Relaxed structures from a DFT study of Cr in place of Al at the 180° domain wall on (21-30) in wurtzite AlN

They can include metastable forms and reference structures, such as a clean host or a free molecule. Learned potentials proposed many of the starting structures, and made any amorphous part.

The defect with the wall at one place (Al107CrN108, net moment 3 μB), relaxed in r2SCAN+rVV10:
216
Lattice="9.9454 0 0 0 8.2116 0 -0.0002 2.931 27.5021" pbc="T T T"
N 2.642 0.239 0.38
N 7.612 0.24 0.382
Al 4.556 0.251 0.385
Al 9.527 0.251 0.391
N 0.155 1.982 0.721
Al 2.07 1.969 0.722
N 5.126 1.983 0.719
Al 7.041 1.97 0.722
N 2.637 5.526 1.4
Al 4.557 5.529 1.408
N 7.609 5.527 1.401
Al 9.529 5.529 1.41
N 0.168 7.277 1.718
Al 2.054 7.271 1.707
N 5.14 7.278 1.715
Al 7.026 7.272 1.707
N 2.651 2.589 2.393
Al 4.541 2.588 2.388
N 7.624 2.59 2.393
Al 9.514 2.588 2.389
N 0.165 4.341 2.732
Al 2.057 4.346 2.724
N 5.138 4.341 2.731
Al 7.029 4.346 2.724
N 2.647 7.867 3.404
Al 4.543 7.869 3.409
N 7.619 7.867 3.404
Al 9.516 7.869 3.41
N 0.161 1.415 3.746
Al 2.058 1.413 3.746
N 5.133 1.415 3.745
Al 7.031 1.413 3.746
N 2.648 4.931 4.42
Al 4.544 4.931 4.423
N 7.62 4.932 4.42
Al 9.517 4.931 4.424
N 0.161 6.69 4.756
Al 2.06 6.691 4.755
N 5.134 6.69 4.756
Al 7.032 6.691 4.756
N 2.647 2.001 5.438
Al 4.546 2 5.439
N 7.62 2.001 5.438
Al 9.519 2 5.439
N 0.161 3.76 5.774
Al 2.058 3.761 5.771
N 5.134 3.76 5.774
Al 7.03 3.761 5.771
N 2.647 7.277 6.449
Al 4.545 7.279 6.449
N 7.62 7.277 6.449
Al 9.517 7.279 6.447
N 0.16 0.825 6.79
Al 2.057 0.823 6.785
N 5.133 0.825 6.791
Al 7.03 0.823 6.786
Al 4.543 4.346 7.47
Al 9.516 4.346 7.469
N 2.652 4.35 7.463
N 7.625 4.351 7.463
N 0.165 6.102 7.799
Al 2.055 6.104 7.805
N 5.138 6.102 7.801
Al 7.027 6.104 7.805
N 2.655 1.413 8.479
Al 4.54 1.419 8.489
N 7.627 1.414 8.48
Al 9.513 1.42 8.487
N 0.152 3.165 8.792
Al 2.071 3.162 8.785
N 5.124 3.165 8.794
Al 7.044 3.163 8.786
N 2.641 6.709 9.473
Al 4.556 6.722 9.472
N 7.612 6.711 9.473
Al 9.527 6.723 9.467
Al 2.07 8.44 9.809
Al 7.041 8.441 9.81
N 0.156 8.452 9.813
N 5.127 8.452 9.816
Al 0.255 3.775 10.568
N 2.17 3.763 10.564
Al 5.228 3.775 10.571
N 7.142 3.764 10.565
Al 2.743 5.493 10.904
N 4.657 5.506 10.903
Al 7.714 5.495 10.904
N 9.629 5.507 10.894
N 2.174 9.05 11.586
Al 0.253 9.054 11.591
Al 5.226 9.053 11.595
N 7.145 9.051 11.587
Al 2.756 2.584 11.892
N 4.643 2.59 11.902
Al 7.729 2.585 11.892
N 9.615 2.591 11.897
Al 0.271 6.115 12.558
N 2.161 6.114 12.573
Al 5.242 6.111 12.572
N 7.131 6.114 12.575
Al 2.754 7.869 12.91
N 4.645 7.864 12.919
Al 7.726 7.869 12.91
N 9.617 7.865 12.911
Al 0.266 3.184 13.591
N 2.163 3.177 13.59
Al 5.241 3.18 13.596
N 7.138 3.179 13.591
Al 2.753 4.935 13.926
N 4.649 4.937 13.93
Al 7.726 4.939 13.927
N 9.623 4.946 13.906
Al 0.266 8.453 14.602
N 2.163 8.452 14.608
Al 5.239 8.453 14.612
N 7.135 8.453 14.608
Al 2.751 2.001 14.942
N 4.65 2.002 14.946
Al 7.723 2.001 14.942
N 9.621 1.996 14.933
Al 0.274 5.535 15.593
N 2.17 5.524 15.618
Al 5.231 5.523 15.623
N 7.126 5.527 15.618
Al 2.752 7.282 15.963
N 4.648 7.282 15.966
Al 7.722 7.283 15.963
N 9.621 7.286 15.957
Al 0.271 2.579 16.622
N 2.166 2.584 16.639
Al 5.234 2.583 16.643
N 7.132 2.582 16.64
N 9.607 4.341 16.874
Al 2.746 4.347 16.975
N 4.653 4.347 16.984
Al 7.716 4.344 16.955
Al 0.269 7.871 17.649
N 2.165 7.864 17.66
Al 5.233 7.864 17.661
N 7.131 7.866 17.658
Al 2.75 9.624 18
N 4.647 9.624 18.001
Al 7.725 9.626 17.999
N 9.626 9.638 17.997
Cr 0.191 4.9 18.678
N 2.169 4.919 18.677
Al 5.248 4.925 18.679
N 7.175 4.921 18.679
Al 2.743 6.686 19.016
N 4.652 6.684 19.017
Al 7.714 6.704 19.02
N 9.606 6.749 19.023
Al 0.269 10.181 19.713
N 2.165 10.2 19.7
Al 5.234 10.203 19.697
N 7.133 10.198 19.698
Al 2.746 3.75 20.043
N 4.652 3.756 20.034
Al 7.717 3.739 20.061
N 9.606 3.694 20.138
Al 0.27 7.262 20.727
N 2.166 7.268 20.715
Al 5.232 7.271 20.716
N 7.129 7.269 20.718
Al 2.752 9.029 21.057
N 4.648 9.032 21.055
Al 7.725 9.027 21.057
N 9.622 9.016 21.068
N 2.169 4.336 21.74
Al 5.231 4.339 21.736
N 7.125 4.339 21.741
Al 0.273 4.33 21.77
Al 2.752 6.097 22.073
N 4.648 6.099 22.071
Al 7.722 6.096 22.073
N 9.621 6.091 22.08
Al 0.262 9.617 22.759
N 2.162 9.616 22.751
Al 5.237 9.617 22.751
N 7.136 9.618 22.75
Al 2.754 3.163 23.091
N 4.649 3.165 23.089
Al 7.727 3.166 23.091
N 9.622 3.161 23.118
Al 0.264 6.685 23.77
N 2.162 6.682 23.765
Al 5.238 6.685 23.764
N 7.136 6.683 23.766
Al 2.753 8.44 24.101
N 4.65 8.443 24.105
Al 7.726 8.441 24.102
N 9.622 8.441 24.111
Al 0.269 3.75 24.802
N 2.16 3.756 24.783
Al 5.24 3.752 24.786
N 7.13 3.757 24.782
Al 2.755 5.51 25.124
N 4.645 5.508 25.117
Al 7.727 5.51 25.124
N 9.618 5.508 25.124
Al 0.27 9.037 25.808
N 2.156 9.031 25.795
Al 5.243 9.037 25.804
N 7.129 9.032 25.796
Al 2.74 10.779 26.104
N 4.66 10.783 26.111
Al 7.712 10.781 26.105
N 9.632 10.781 26.121
Al 0.255 6.129 26.793
N 2.17 6.115 26.793
Al 5.227 6.128 26.789
N 7.142 6.116 26.792
Al 2.741 7.846 27.126
Al 7.714 7.847 27.126
N 4.655 7.859 27.131
N 9.628 7.858 27.134

The defect with the wall at one place (Al107CrN108, net moment 3 μB), relaxed in r2SCAN+rVV10:
216
Lattice="9.9454 0 0 0 8.2116 0 -0.0002 2.931 27.5021" pbc="T T T"
N 2.643 0.245 0.371
N 7.615 0.244 0.37
Al 4.557 0.256 0.377
Al 9.53 0.256 0.373
N 0.156 1.988 0.699
Al 2.071 1.976 0.71
N 5.128 1.987 0.709
Al 7.042 1.974 0.71
N 2.64 5.532 1.393
Al 4.559 5.534 1.401
N 7.612 5.531 1.392
Al 9.532 5.535 1.397
N 0.17 7.283 1.702
Al 2.056 7.277 1.698
N 5.142 7.283 1.708
Al 7.029 7.276 1.697
N 2.654 2.595 2.38
Al 4.543 2.592 2.378
N 7.624 2.595 2.379
Al 9.514 2.595 2.363
N 0.168 4.345 2.717
N 5.14 4.345 2.725
Al 7.031 4.35 2.716
Al 2.059 4.35 2.716
N 2.647 7.871 3.397
Al 4.544 7.872 3.402
N 7.622 7.87 3.396
Al 9.52 7.876 3.396
N 0.162 1.427 3.71
Al 2.059 1.42 3.733
N 5.136 1.418 3.735
Al 7.032 1.416 3.732
N 2.65 4.933 4.414
Al 4.546 4.934 4.418
N 7.622 4.933 4.414
Al 9.518 4.932 4.408
N 0.164 6.687 4.738
Al 2.062 6.693 4.748
Al 7.034 6.693 4.747
N 5.135 6.694 4.752
N 2.659 2.009 5.424
Al 4.554 2.004 5.429
N 7.615 2.005 5.423
Al 9.511 2.015 5.397
N 0.164 3.767 5.764
Al 2.063 3.763 5.769
N 5.137 3.764 5.772
Al 7.033 3.763 5.77
N 2.653 7.275 6.445
Al 4.551 7.276 6.449
N 7.619 7.276 6.445
Al 9.514 7.271 6.426
N 0.178 0.82 6.675
Al 2.068 0.825 6.76
N 5.132 0.828 6.79
Al 7.039 0.828 6.78
N 2.654 4.348 7.465
Al 4.551 4.345 7.467
N 7.62 4.344 7.466
Al 9.516 4.351 7.457
N 0.159 6.119 7.804
Al 2.06 6.108 7.805
N 5.137 6.105 7.807
Al 7.035 6.105 7.806
N 2.61 1.403 8.483
Al 4.537 1.407 8.484
N 7.616 1.4 8.483
Cr 9.594 1.38 8.481
N 0.179 3.229 8.833
Al 2.071 3.185 8.827
N 5.133 3.165 8.823
Al 7.042 3.167 8.823
N 2.651 6.681 9.504
Al 4.55 6.685 9.503
N 7.62 6.682 9.506
Al 9.515 6.665 9.52
N 5.132 8.449 9.84
Al 7.039 8.444 9.849
N 0.177 8.393 9.944
Al 2.067 8.434 9.867
Al 9.515 3.745 10.534
N 2.656 3.752 10.524
Al 4.552 3.753 10.522
N 7.618 3.75 10.522
N 0.163 5.5 10.874
Al 2.06 5.51 10.864
N 5.136 5.514 10.861
Al 7.033 5.511 10.863
N 2.659 9.034 11.547
Al 4.553 9.033 11.542
N 7.615 9.03 11.547
Al 9.511 9.026 11.576
N 0.164 2.575 11.887
Al 2.062 2.579 11.88
N 5.137 2.582 11.878
Al 7.032 2.579 11.879
N 2.648 6.101 12.556
Al 4.547 6.099 12.557
N 7.622 6.099 12.557
Al 9.522 6.1 12.565
N 0.162 7.856 12.924
Al 2.057 7.861 12.897
N 5.135 7.859 12.895
Al 7.03 7.857 12.897
N 2.649 3.166 13.572
Al 4.546 3.168 13.57
N 7.622 3.165 13.572
Al 9.52 3.168 13.577
N 0.162 4.924 13.918
Al 2.058 4.924 13.908
N 5.135 4.926 13.911
Al 7.031 4.922 13.907
Al 4.545 8.445 14.592
N 7.624 8.45 14.589
Al 9.516 8.444 14.608
N 2.655 8.451 14.588
N 0.166 1.991 14.93
Al 2.057 1.992 14.931
N 5.139 1.991 14.924
Al 7.029 1.992 14.93
N 2.656 5.514 15.602
Al 4.542 5.52 15.61
N 7.628 5.513 15.602
Al 9.515 5.519 15.614
N 0.152 7.263 15.927
Al 2.072 7.263 15.911
N 5.125 7.265 15.917
Al 7.044 7.261 15.91
N 2.643 2.598 16.599
Al 4.557 2.611 16.595
N 7.614 2.597 16.599
Al 9.53 2.611 16.599
N 0.156 4.341 16.94
Al 2.071 4.33 16.933
N 5.129 4.341 16.937
Al 7.043 4.329 16.932
Al 0.258 7.875 17.699
N 2.172 7.865 17.69
Al 5.228 7.875 17.694
N 7.143 7.863 17.689
Al 2.744 9.595 18.031
N 4.659 9.607 18.027
Al 7.715 9.593 18.031
N 9.63 9.607 18.03
Al 0.255 4.942 18.718
N 2.175 4.94 18.709
Al 5.227 4.942 18.716
N 7.147 4.939 18.708
Al 2.759 6.685 19.015
N 4.645 6.691 19.023
Al 7.731 6.684 19.015
N 9.617 6.69 19.026
Al 0.27 10.213 19.697
N 2.161 10.214 19.701
Al 5.243 10.212 19.696
N 7.133 10.214 19.701
Al 2.756 3.759 20.033
N 4.647 3.754 20.039
Al 7.728 3.759 20.032
N 9.619 3.754 20.04
Al 0.269 7.282 20.718
N 2.165 7.28 20.712
Al 5.242 7.282 20.717
N 7.138 7.28 20.712
Al 2.754 9.037 21.054
N 4.651 9.039 21.053
Al 7.726 9.037 21.054
N 9.624 9.039 21.054
Al 0.268 4.344 21.732
N 2.164 4.344 21.728
Al 5.241 4.344 21.732
N 7.137 4.344 21.728
Al 2.753 6.104 22.064
N 4.651 6.103 22.064
Al 7.725 6.104 22.064
N 9.624 6.103 22.064
Al 0.266 9.625 22.747
N 2.165 9.625 22.746
Al 5.239 9.624 22.747
N 7.137 9.625 22.746
Al 2.755 3.174 23.079
N 4.651 3.173 23.082
Al 7.727 3.173 23.079
N 9.623 3.173 23.082
Al 0.267 6.692 23.756
N 2.165 6.69 23.757
Al 5.24 6.691 23.757
N 7.137 6.689 23.757
Al 2.755 8.447 24.094
N 4.651 8.449 24.099
Al 7.728 8.447 24.093
N 9.624 8.449 24.098
Al 0.269 3.758 24.777
N 2.16 3.763 24.771
Al 5.242 3.758 24.778
N 7.133 3.763 24.771
Al 2.757 5.517 25.113
N 4.647 5.514 25.109
Al 7.729 5.516 25.113
N 9.62 5.515 25.107
Al 0.272 9.044 25.795
N 2.158 9.038 25.788
Al 5.244 9.043 25.797
N 7.13 9.037 25.787
Al 2.741 10.787 26.094
N 4.661 10.789 26.102
Al 7.713 10.786 26.093
N 9.633 10.789 26.1
Al 0.258 6.136 26.775
N 2.173 6.123 26.781
Al 5.228 6.134 26.78
N 7.143 6.121 26.782
Al 2.744 7.854 27.118
N 4.658 7.865 27.124
Al 7.715 7.852 27.116
N 9.629 7.864 27.121

The defect with the wall at one place (Al107CrN108, net moment 3 μB), relaxed in r2SCAN+rVV10:
216
Lattice="9.9454 0 0 0 8.2116 0 -0.0002 2.931 27.5021" pbc="T T T"
N 2.643 0.24 0.374
N 7.615 0.24 0.375
Al 4.557 0.252 0.38
Al 9.529 0.252 0.38
N 0.155 1.983 0.713
Al 2.07 1.97 0.716
N 5.128 1.983 0.713
Al 7.043 1.97 0.716
N 2.639 5.526 1.394
Al 4.559 5.528 1.403
N 7.611 5.526 1.395
Al 9.531 5.529 1.402
N 0.169 7.277 1.708
Al 2.056 7.271 1.7
N 5.142 7.278 1.709
Al 7.028 7.271 1.701
N 2.653 2.587 2.387
Al 4.543 2.586 2.383
N 7.625 2.587 2.388
Al 9.516 2.586 2.382
N 0.167 4.339 2.722
Al 2.059 4.344 2.717
N 5.14 4.339 2.724
Al 7.031 4.344 2.718
N 2.649 7.863 3.398
Al 4.545 7.865 3.404
N 7.621 7.864 3.399
Al 9.518 7.865 3.402
N 0.163 1.411 3.737
Al 2.06 1.409 3.739
N 5.136 1.412 3.739
Al 7.033 1.409 3.741
N 2.65 4.927 4.412
Al 4.546 4.927 4.417
N 7.622 4.927 4.414
Al 9.518 4.927 4.414
N 0.163 6.686 4.749
Al 2.062 6.687 4.749
N 5.136 6.686 4.752
Al 7.034 6.687 4.751
N 2.65 1.994 5.432
Al 4.549 1.994 5.434
N 7.622 1.995 5.434
Al 9.521 1.993 5.431
N 0.164 3.754 5.759
Al 2.06 3.755 5.761
N 5.137 3.754 5.767
Al 7.032 3.755 5.764
N 2.649 7.269 6.444
Al 4.547 7.272 6.445
N 7.622 7.269 6.447
Al 9.52 7.271 6.443
N 0.161 0.817 6.783
Al 2.057 0.815 6.778
N 5.137 0.818 6.786
Al 7.034 0.816 6.784
N 2.658 4.343 7.451
Al 4.546 4.339 7.463
N 7.625 4.341 7.458
Al 9.517 4.336 7.452
N 0.166 6.088 7.792
Al 2.057 6.093 7.799
N 5.141 6.094 7.799
Al 7.03 6.095 7.803
N 2.658 1.402 8.471
Al 4.543 1.41 8.483
N 7.628 1.405 8.482
Al 9.518 1.409 8.486
N 0.164 3.157 8.763
Al 2.081 3.153 8.771
N 5.12 3.157 8.79
Al 7.041 3.156 8.782
N 2.644 6.692 9.469
Al 4.557 6.709 9.47
N 7.613 6.698 9.475
Al 9.529 6.702 9.464
N 0.169 8.422 9.793
Al 2.079 8.425 9.797
N 5.123 8.442 9.813
Al 7.038 8.429 9.81
Al 0.26 3.766 10.534
N 2.174 3.754 10.553
Al 5.219 3.768 10.568
N 7.129 3.761 10.561
Al 2.741 5.485 10.908
N 4.655 5.501 10.909
Al 7.711 5.486 10.912
N 9.629 5.492 10.908
Al 0.26 9.023 11.567
N 2.179 9.034 11.578
Al 5.215 9.04 11.596
N 7.129 9.033 11.59
N 9.591 2.536 11.776
Al 2.749 2.573 11.885
N 4.643 2.584 11.906
Al 7.72 2.565 11.864
Al 0.271 6.114 12.576
N 2.159 6.106 12.582
Al 5.237 6.105 12.579
N 7.129 6.109 12.584
Al 2.751 7.864 12.917
N 4.641 7.857 12.927
Al 7.723 7.867 12.918
N 9.617 7.868 12.92
Cr 0.193 3.17 13.576
N 2.168 3.172 13.59
Al 5.249 3.174 13.599
N 7.174 3.171 13.59
Al 2.744 4.932 13.944
N 4.651 4.929 13.94
Al 7.714 4.948 13.951
N 9.608 5.005 13.98
Al 0.268 8.441 14.625
N 2.162 8.45 14.616
Al 5.235 8.449 14.62
N 7.132 8.446 14.619
Al 2.742 2.002 14.956
N 4.651 2.002 14.951
Al 7.713 1.992 14.97
N 9.607 1.97 15.022
N 2.168 5.523 15.64
Al 5.23 5.521 15.638
N 7.125 5.521 15.642
Al 0.273 5.528 15.66
Al 2.751 7.284 15.977
N 4.647 7.282 15.976
Al 7.724 7.28 15.979
N 9.621 7.286 15.991
Al 0.271 2.595 16.673
N 2.167 2.589 16.655
Al 5.231 2.589 16.653
N 7.127 2.59 16.656
Al 2.752 4.349 16.994
N 4.647 4.348 16.993
Al 7.721 4.348 16.994
N 9.619 4.351 17.003
Al 0.264 7.876 17.678
N 2.162 7.869 17.671
Al 5.237 7.868 17.669
N 7.135 7.869 17.671
Al 2.752 9.627 18.011
N 4.648 9.626 18.008
Al 7.724 9.629 18.011
N 9.622 9.632 18.025
Al 0.264 4.938 18.693
N 2.162 4.936 18.686
Al 5.237 4.935 18.685
N 7.134 4.936 18.687
Al 2.751 6.695 19.024
N 4.649 6.694 19.023
Al 7.724 6.696 19.025
N 9.621 6.697 19.028
Al 0.265 10.216 19.711
N 2.163 10.214 19.703
Al 5.237 10.214 19.701
N 7.134 10.215 19.703
Al 2.752 3.762 20.039
N 4.649 3.762 20.038
Al 7.724 3.762 20.04
N 9.621 3.763 20.044
Al 0.265 7.282 20.72
N 2.163 7.281 20.717
Al 5.238 7.281 20.716
N 7.135 7.281 20.717
Al 2.752 9.04 21.056
N 4.649 9.04 21.055
Al 7.724 9.04 21.056
N 9.621 9.04 21.061
Al 0.265 4.348 21.735
N 2.163 4.348 21.732
Al 5.238 4.347 21.731
N 7.135 4.348 21.732
Al 2.752 6.107 22.07
N 4.649 6.106 22.069
Al 7.724 6.107 22.07
N 9.622 6.107 22.071
N 2.163 9.626 22.75
Al 5.237 9.625 22.749
N 7.136 9.626 22.75
Al 0.265 9.626 22.753
Al 2.753 3.174 23.082
N 4.649 3.174 23.084
Al 7.726 3.174 23.082
N 9.622 3.175 23.086
Al 0.266 6.692 23.762
N 2.163 6.69 23.762
Al 5.239 6.692 23.76
N 7.136 6.69 23.763
Al 2.754 8.447 24.097
N 4.65 8.449 24.102
Al 7.726 8.447 24.098
N 9.623 8.45 24.104
Al 0.268 3.758 24.782
N 2.159 3.762 24.775
Al 5.24 3.757 24.78
N 7.132 3.762 24.775
Al 2.756 5.515 25.118
N 4.646 5.513 25.113
Al 7.729 5.515 25.118
N 9.619 5.514 25.114
Al 0.271 9.042 25.801
N 2.157 9.036 25.791
Al 5.243 9.042 25.799
N 7.13 9.036 25.792
Al 2.74 10.785 26.097
N 4.66 10.787 26.104
Al 7.713 10.785 26.097
N 9.633 10.788 26.105
Al 0.256 6.131 26.785
N 2.171 6.118 26.787
Al 5.229 6.131 26.784
N 7.144 6.118 26.788
Al 2.743 7.85 27.12
Al 7.715 7.85 27.12
N 4.657 7.861 27.125
N 9.629 7.861 27.125

The defect with the wall at one place (Al107CrN108, net moment 3 μB), relaxed in r2SCAN+rVV10:
216
Lattice="9.9454 0 0 0 8.2116 0 -0.0002 2.931 27.5021" pbc="T T T"
N 2.642 0.239 0.375
N 7.615 0.239 0.375
Al 4.557 0.251 0.38
Al 9.529 0.251 0.38
N 0.155 1.982 0.712
Al 2.07 1.969 0.715
N 5.128 1.983 0.713
Al 7.043 1.97 0.716
N 2.639 5.524 1.396
Al 4.558 5.527 1.403
N 7.611 5.524 1.396
Al 9.531 5.527 1.403
N 0.169 7.276 1.709
Al 2.055 7.27 1.7
N 5.141 7.276 1.71
Al 7.028 7.27 1.701
N 2.652 2.586 2.387
Al 4.543 2.585 2.382
N 7.625 2.586 2.388
Al 9.515 2.584 2.382
N 0.167 4.338 2.724
Al 2.058 4.342 2.719
N 5.139 4.338 2.726
Al 7.03 4.343 2.719
N 2.648 7.861 3.399
Al 4.545 7.863 3.405
N 7.621 7.861 3.4
Al 9.517 7.863 3.404
N 0.162 1.409 3.736
Al 2.06 1.407 3.738
N 5.135 1.41 3.738
Al 7.032 1.407 3.739
N 2.649 4.925 4.416
Al 4.545 4.925 4.42
N 7.621 4.925 4.417
Al 9.518 4.925 4.417
N 0.162 6.684 4.752
Al 2.061 6.685 4.752
N 5.135 6.685 4.754
Al 7.034 6.685 4.753
N 2.65 1.991 5.43
Al 4.547 1.991 5.431
N 7.622 1.992 5.432
Al 9.519 1.99 5.429
N 0.163 3.749 5.763
Al 2.061 3.75 5.767
N 5.135 3.75 5.77
Al 7.032 3.751 5.768
N 2.648 7.269 6.449
N 7.622 7.269 6.449
Al 9.521 7.268 6.449
Al 4.548 7.269 6.45
N 0.162 0.817 6.782
Al 2.058 0.817 6.779
N 5.137 0.819 6.784
Al 7.034 0.818 6.783
N 2.65 4.332 7.46
Al 4.546 4.336 7.461
N 7.62 4.333 7.461
Al 9.518 4.333 7.451
N 0.161 6.087 7.799
Al 2.058 6.088 7.796
N 5.136 6.094 7.803
Al 7.032 6.091 7.798
N 2.655 1.406 8.471
Al 4.545 1.402 8.48
N 7.627 1.405 8.479
Al 9.52 1.395 8.483
N 0.168 3.157 8.798
Al 2.058 3.159 8.816
N 5.138 3.159 8.816
Al 7.027 3.16 8.816
N 2.657 6.671 9.491
Al 4.542 6.684 9.502
N 7.628 6.68 9.495
Al 9.515 6.676 9.498
N 0.168 8.411 9.789
Al 2.083 8.422 9.79
N 5.118 8.432 9.807
Al 7.039 8.428 9.801
N 2.641 3.761 10.487
Al 4.556 3.779 10.489
N 7.608 3.77 10.484
Al 9.523 3.775 10.46
N 0.154 5.5 10.839
Al 2.071 5.493 10.828
N 5.126 5.51 10.835
Al 7.041 5.5 10.829
Al 0.269 9.013 11.565
N 2.182 9.022 11.571
Al 5.218 9.041 11.587
N 7.126 9.025 11.582
N 9.615 2.503 11.827
Al 2.738 2.546 11.918
Al 7.706 2.54 11.902
N 4.661 2.568 11.926
Al 0.258 6.129 12.617
N 2.175 6.111 12.605
Al 5.222 6.113 12.615
N 7.141 6.113 12.606
Al 2.758 7.857 12.914
N 4.641 7.862 12.925
Al 7.726 7.859 12.913
N 9.614 7.871 12.916
Cr 0.203 3.188 13.566
N 2.17 3.18 13.59
Al 5.251 3.176 13.593
N 7.167 3.179 13.593
Al 2.749 4.938 13.941
N 4.648 4.926 13.943
Al 7.719 4.955 13.949
N 9.603 5.025 13.992
Al 0.268 8.451 14.618
N 2.164 8.454 14.611
Al 5.236 8.455 14.619
N 7.132 8.45 14.613
Al 2.744 2.003 14.955
N 4.652 2.007 14.952
Al 7.714 1.994 14.967
N 9.604 1.973 14.999
N 2.17 5.527 15.64
Al 5.232 5.523 15.641
N 7.125 5.524 15.644
Al 0.275 5.541 15.665
Al 2.75 7.288 15.974
N 4.647 7.285 15.973
Al 7.725 7.284 15.975
N 9.623 7.297 15.99
Al 0.268 2.6 16.66
N 2.165 2.592 16.65
Al 5.232 2.592 16.651
N 7.129 2.593 16.653
N 4.647 4.35 16.993
Al 2.751 4.352 16.992
Al 7.722 4.352 16.993
N 9.62 4.356 17
Al 0.265 7.882 17.676
N 2.163 7.873 17.669
Al 5.237 7.871 17.667
N 7.135 7.873 17.668
Al 2.751 9.631 18.007
N 4.648 9.63 18.006
Al 7.724 9.632 18.008
N 9.621 9.639 18.017
Al 0.264 4.941 18.691
N 2.162 4.938 18.685
Al 5.237 4.937 18.685
N 7.135 4.938 18.686
Al 2.751 6.698 19.022
N 4.649 6.697 19.021
Al 7.724 6.699 19.022
N 9.622 6.701 19.026
Al 0.265 10.219 19.706
N 2.163 10.217 19.701
Al 5.237 10.216 19.699
N 7.134 10.217 19.701
Al 2.751 3.765 20.038
N 4.649 3.764 20.037
Al 7.724 3.764 20.038
N 9.621 3.766 20.042
Al 0.265 7.284 20.718
N 2.163 7.283 20.715
Al 5.237 7.283 20.714
N 7.135 7.283 20.715
Al 2.752 9.042 21.054
N 4.649 9.042 21.053
Al 7.724 9.042 21.054
N 9.622 9.043 21.057
Al 0.265 4.35 21.733
N 2.163 4.349 21.731
Al 5.237 4.348 21.73
N 7.135 4.349 21.731
Al 2.752 6.108 22.068
N 4.649 6.108 22.067
Al 7.724 6.108 22.068
N 9.622 6.109 22.07
N 2.163 9.627 22.748
Al 5.237 9.626 22.748
N 7.136 9.627 22.748
Al 0.264 9.627 22.75
Al 2.753 3.175 23.081
N 4.649 3.175 23.083
Al 7.725 3.175 23.081
N 9.622 3.176 23.085
Al 0.266 6.693 23.761
N 2.163 6.691 23.762
Al 5.238 6.693 23.759
N 7.136 6.691 23.762
Al 2.754 8.448 24.096
Al 7.726 8.448 24.096
N 4.65 8.45 24.101
N 9.623 8.451 24.102
Al 0.268 3.758 24.781
N 2.159 3.762 24.774
Al 5.24 3.758 24.78
N 7.131 3.762 24.774
Al 2.756 5.516 25.117
N 4.646 5.514 25.112
Al 7.728 5.516 25.117
N 9.618 5.514 25.113
Al 0.27 9.042 25.8
N 2.157 9.036 25.791
Al 5.243 9.042 25.799
N 7.129 9.036 25.791
Al 2.74 10.785 26.096
N 4.66 10.788 26.104
Al 7.713 10.785 26.096
N 9.632 10.788 26.105
Al 0.256 6.131 26.784
N 2.171 6.118 26.787
Al 5.228 6.131 26.784
N 7.143 6.118 26.787
Al 2.742 7.849 27.12
Al 7.714 7.849 27.12
N 4.656 7.861 27.125
N 9.629 7.861 27.125
